Relaxed structures from a DFT study of the gas-phase protolysis Zn(CH3)2 + N2H4 → Zn(NH2NH)(CH3) + CH4

They can include metastable forms and fragments. Learned potentials proposed many of the starting structures.

A free molecule (1 C, 6 H, 2 N and 1 Zn atoms, singlet), relaxed in ωB97X-D3(BJ):
10
pbc="F F F"
Zn 0.296 0.343 -0.261
C 2.103 0.997 -0.076
H 2.119 2.077 0.142
H 2.62 0.481 0.749
H 2.686 0.828 -0.995
N -1.398 -0.298 -0.402
H -2.137 -0.093 -1.057
N -1.746 -1.257 0.593
H -2.538 -0.935 1.141
H -2.004 -2.142 0.165

The reactants' complex (2 C, 10 H, 2 N and 1 Zn atoms, singlet), relaxed in ωB97X-D3(BJ):
15
pbc="F F F"
Zn -0.074 -0.637 -0.67
C 1.347 -1.566 0.337
H 0.992 -1.92 1.323
H 1.717 -2.456 -0.198
H 2.226 -0.92 0.519
C -1.418 -0.232 -2.051
H -1.482 -1.001 -2.838
H -1.201 0.728 -2.555
H -2.426 -0.138 -1.608
N -0.248 1.293 0.62
H 0.33 2.002 0.175
H -1.21 1.611 0.592
N 0.118 1.051 1.975
H 0.807 0.309 1.975
H 0.522 1.877 2.404
